Relaxed structures from a DFT study of P on Si's site next to interstitial C in SiC (P63mc); 4H polytype, on the hexagonal site of Si

They can include metastable forms, forms that only their symmetry keeps from distorting, and reference structures, such as a clean host or a free molecule. Many lattices were held, and may come from another functional. Learned potentials proposed many of the starting structures, and made any amorphous part.

A supercell with the defect (81 C, 1 P and 79 Si atoms, net moment 1 μB), relaxed in HSE06:
161
Lattice="-6.1558 10.6622 0 7.6948 -2.6655 -10.0772 -12.3116 -5.3311 0" pbc="T T T"
Si -4.613 -2.662 -10.07
Si -1.533 -2.65 -10.075
Si -6.138 -0.03 -10.067
Si -4.622 2.664 -10.075
Si -7.651 2.566 -10.01
Si 1.495 7.892 -10.013
C -3.078 -5.361 -8.29
C -6.155 -5.332 -8.192
C -7.693 -2.668 -8.187
C -4.612 -2.665 -8.186
C -1.538 -2.661 -8.187
C 1.538 -2.667 -8.191
C 4.611 -2.663 -8.186
C -9.225 0.002 -8.197
C -6.144 -0.007 -8.176
C -3.074 0 -8.183
C 0.002 0.001 -8.185
C 3.076 0 -8.189
C -10.79 2.643 -8.156
C -7.673 2.644 -8.152
C -4.615 2.664 -8.184
C -1.541 2.663 -8.186
C 1.537 2.672 -8.185
C -6.159 5.332 -8.195
C -3.081 5.33 -8.188
C -0.017 5.331 -8.196
Si -4.599 -6.214 -7.592
Si -6.151 -3.556 -7.562
Si -3.078 -3.595 -7.607
Si -0.005 -3.557 -7.565
Si -7.69 -0.89 -7.557
Si -1.538 -0.89 -7.553
Si 1.538 -0.892 -7.565
Si 4.616 -0.884 -7.559
Si -9.232 1.775 -7.552
Si -3.077 1.775 -7.554
Si -0.001 1.775 -7.559
Si 3.078 1.777 -7.563
Si -7.715 4.448 -7.593
Si -4.624 4.442 -7.56
Si -1.545 4.439 -7.557
Si 1.535 4.467 -7.584
Si -3.082 7.106 -7.559
Si -4.607 -0.896 -7.549
Si -6.142 1.767 -7.535
Si -0.016 7.105 -7.546
C -7.711 -6.206 -5.653
C -3.082 -3.56 -5.69
C -9.242 -3.549 -5.658
C -6.163 -3.546 -5.666
C -7.697 -0.879 -5.661
C -4.609 -0.885 -5.654
C 1.538 -0.899 -5.664
C -10.773 -0.824 -5.714
C -12.324 1.799 -5.665
C -9.231 1.803 -5.667
C -3.071 1.779 -5.658
C 0.009 1.778 -5.654
C -4.618 4.443 -5.663
C -1.537 4.445 -5.661
C -10.781 4.456 -5.679
C -7.699 4.452 -5.681
C -6.157 7.107 -5.667
C -3.08 7.107 -5.661
C -1.529 -0.885 -5.648
C -6.148 1.778 -5.648
Si -4.614 -2.667 -5.051
Si -1.547 -2.677 -5.054
Si -9.227 0.039 -5.051
Si 1.541 2.74 -5.122
Si -9.24 5.334 -5.055
Si -6.163 -5.32 -5.044
Si -7.7 -2.656 -5.043
Si -12.318 0.033 -5.049
Si -6.149 0.003 -5.033
Si -3.068 0.004 -5.033
Si 0.02 -0.006 -5.042
Si 3.054 0.002 -5.044
Si -10.777 2.687 -5.05
Si -7.689 2.685 -5.046
Si -4.609 2.668 -5.035
Si -1.531 2.669 -5.038
Si -6.162 5.33 -5.048
Si -3.077 5.329 -5.038
Si -4.62 7.984 -5.039
Si -1.546 8.006 -5.04
C -10.763 -2.236 -3.324
C -7.721 -2.652 -3.155
C -4.623 -2.663 -3.157
C -12.343 0.105 -3.169
C -9.189 0.121 -3.17
C -13.85 2.674 -3.156
C -10.777 2.7 -3.157
C -7.676 2.706 -3.155
C -1.506 2.667 -3.151
C -9.252 5.333 -3.159
C -6.159 5.33 -3.154
C -7.719 7.964 -3.161
C -9.27 -5.407 -3.12
C 0.026 -0.093 -3.119
C -6.143 0.008 -3.145
C -3.045 0.003 -3.142
C -4.603 2.666 -3.146
C -12.347 5.348 -3.148
C -3.073 5.324 -3.147
C -4.619 7.962 -3.143
Si -7.732 -4.427 -2.495
Si -6.158 -1.773 -2.521
Si -3.081 -1.782 -2.521
Si -12.358 -1.637 -2.529
Si -9.173 -1.62 -2.536
Si -13.863 0.92 -2.517
Si -10.771 0.933 -2.526
Si -7.663 0.947 -2.522
Si -4.597 0.889 -2.517
Si -1.502 0.892 -2.491
Si -15.375 3.48 -2.502
Si -3.063 3.548 -2.516
Si -12.318 3.57 -2.518
Si -9.233 3.567 -2.524
Si -6.143 3.565 -2.52
Si -10.788 6.225 -2.522
Si -7.711 6.197 -2.524
Si -4.617 6.192 -2.518
Si -6.185 8.788 -2.507
P -10.777 -4.827 -2.338
C -10.785 -3.163 -2.276
C -6.154 -1.781 -0.627
C -12.347 -1.73 -0.644
C -9.194 -1.725 -0.649
C -13.847 0.881 -0.621
C -10.771 0.898 -0.626
C -7.683 0.905 -0.625
C -4.609 0.885 -0.623
C -1.515 0.873 -0.605
C -15.364 3.491 -0.616
C -3.075 3.541 -0.623
C -12.311 3.554 -0.62
C -9.234 3.551 -0.625
C -6.151 3.552 -0.623
C -13.873 6.211 -0.608
C -10.779 6.217 -0.624
C -7.708 6.193 -0.626
C -4.616 6.197 -0.623
C -6.184 8.812 -0.618
C -9.237 8.879 -0.626
C -10.772 -4.736 -0.52
Si -10.774 -2.758 -0.327
Si -13.837 -2.662 -0.003
Si -7.707 -2.656 -0.006
Si -6.156 -0.001 -0.006
Si -3.077 -0.005 0.001
Si -10.771 2.665 0
Si -7.692 2.67 -0.001
Si -4.615 2.662 -0.003
Si -9.244 5.319 -0.001
Si -6.159 5.322 -0.001
Si -3.071 5.319 -0.002
Si -10.779 7.994 -0.002
Si -7.722 7.96 -0.001
Si -4.613 7.967 0
